Relaxed structures: NiAuIn2

Films of NiAuIn2 with (10-10) faces were cut to different thicknesses. Each has the bulk's composition, and bare surfaces. The in-plane lattice was held at the bulk's, and all atoms relaxed.

NiAuIn2 (P-3m1), relaxed in PBEsol:
{"group": "P-3m1", "cell": {"a": 4.153, "c": 5.17}, "sites": [["Au", "1b", 0, 0, 0.5], ["In", "2d", "1/3", "2/3", 0.2112], ["Ni", "1a", 0, 0, 0]]}

The (10-10) surface of NiAuIn2 (P-3m1), 3.6 Å film, relaxed in r2SCAN:
4
Lattice="4.1778 0 0 0 5.2049 0 0 0 15.3982" pbc="T T F"
In 0 1.111 6.689
Ni 2.089 0 7.699
Au 2.089 2.602 7.699
In 0 4.094 8.709

The (10-10) surface of NiAuIn2 (P-3m1), 3.6 Å film, relaxed in PBEsol:
4
Lattice="4.1534 0 0 0 5.1702 0 0 0 15.3982" pbc="T T F"
In 0 1.111 6.695
Ni 2.077 0 7.699
Au 2.077 2.585 7.699
In 0 4.059 8.704

The (10-10) surface of NiAuIn2 (P-3m1), 7.2 Å film, relaxed in r2SCAN:
8
Lattice="4.1778 0 0 0 5.2049 0 0 0 18.9955" pbc="T T F"
In 0 1.146 6.678
Ni 2.089 0.052 7.72
Au 2.089 2.687 7.696
In 0 4.112 8.893
In 2.089 1.093 10.102
Au 0 2.518 11.299
Ni 0 5.153 11.276
In 2.089 4.059 12.317

The (10-10) surface of NiAuIn2 (P-3m1), 7.2 Å film, relaxed in PBEsol:
8
Lattice="4.1534 0 0 0 5.1702 0 0 0 18.9955" pbc="T T F"
In 0 1.138 6.713
Ni 2.077 0.044 7.73
Au 2.077 2.667 7.696
In 0 4.068 8.902
In 2.077 1.102 10.093
Au 0 2.503 11.3
Ni 0 5.126 11.266
In 2.077 4.033 12.282

The (10-10) surface of NiAuIn2 (P-3m1), 10.8 Å film, relaxed in r2SCAN:
12
Lattice="4.1778 0 0 0 5.2049 0 0 0 22.5927" pbc="T T F"
In 0 1.048 6.692
Au 2.089 2.628 7.65
Ni 2.089 5.185 7.708
In 0 4.054 8.901
In 2.089 1.074 10.083
Ni 0 0 11.296
Au 0 2.602 11.296
In 2.089 4.131 12.51
In 0 1.151 13.692
Ni 2.089 0.02 14.885
Au 2.089 2.577 14.942
In 0 4.157 15.9

The (10-10) surface of NiAuIn2 (P-3m1), 10.8 Å film, relaxed in PBEsol:
12
Lattice="4.1534 0 0 0 5.1702 0 0 0 22.5927" pbc="T T F"
In 0 1.047 6.729
Au 2.077 2.612 7.663
Ni 2.077 5.149 7.728
In 0 4.021 8.914
In 2.077 1.079 10.088
Ni 0 0 11.296
Au 0 2.585 11.296
In 2.077 4.091 12.504
In 0 1.149 13.678
Ni 2.077 0.022 14.865
Au 2.077 2.558 14.929
In 0 4.124 15.864

The (10-10) surface of NiAuIn2 (P-3m1), 14.4 Å film, relaxed in r2SCAN:
16
Lattice="4.1778 0 0 0 5.2049 0 0 0 26.19" pbc="T T F"
In 0 1.124 6.667
Ni 2.089 0.035 7.694
Au 2.089 2.676 7.652
In 0 4.097 8.881
In 2.089 1.083 10.086
Au 0 2.6 11.27
Ni 0 5.199 11.276
In 2.089 4.099 12.502
In 0 1.106 13.688
Ni 2.089 0.006 14.914
Au 2.089 2.605 14.92
In 0 4.122 16.104
In 2.089 1.107 17.309
Au 0 2.529 18.538
Ni 0 5.17 18.496
In 2.089 4.081 19.523

The (10-10) surface of NiAuIn2 (P-3m1), 14.4 Å film, relaxed in PBEsol:
16
Lattice="4.1534 0 0 0 5.1702 0 0 0 26.19" pbc="T T F"
In 0 1.115 6.71
Ni 2.077 0.027 7.723
Au 2.077 2.654 7.674
In 0 4.058 8.907
In 2.077 1.088 10.099
Au 0 2.582 11.282
Ni 0 5.165 11.285
In 2.077 4.066 12.505
In 0 1.104 13.685
Ni 2.077 0.005 14.905
Au 2.077 2.588 14.908
In 0 4.082 16.091
In 2.077 1.113 17.283
Au 0 2.516 18.516
Ni 0 5.144 18.467
In 2.077 4.055 19.48
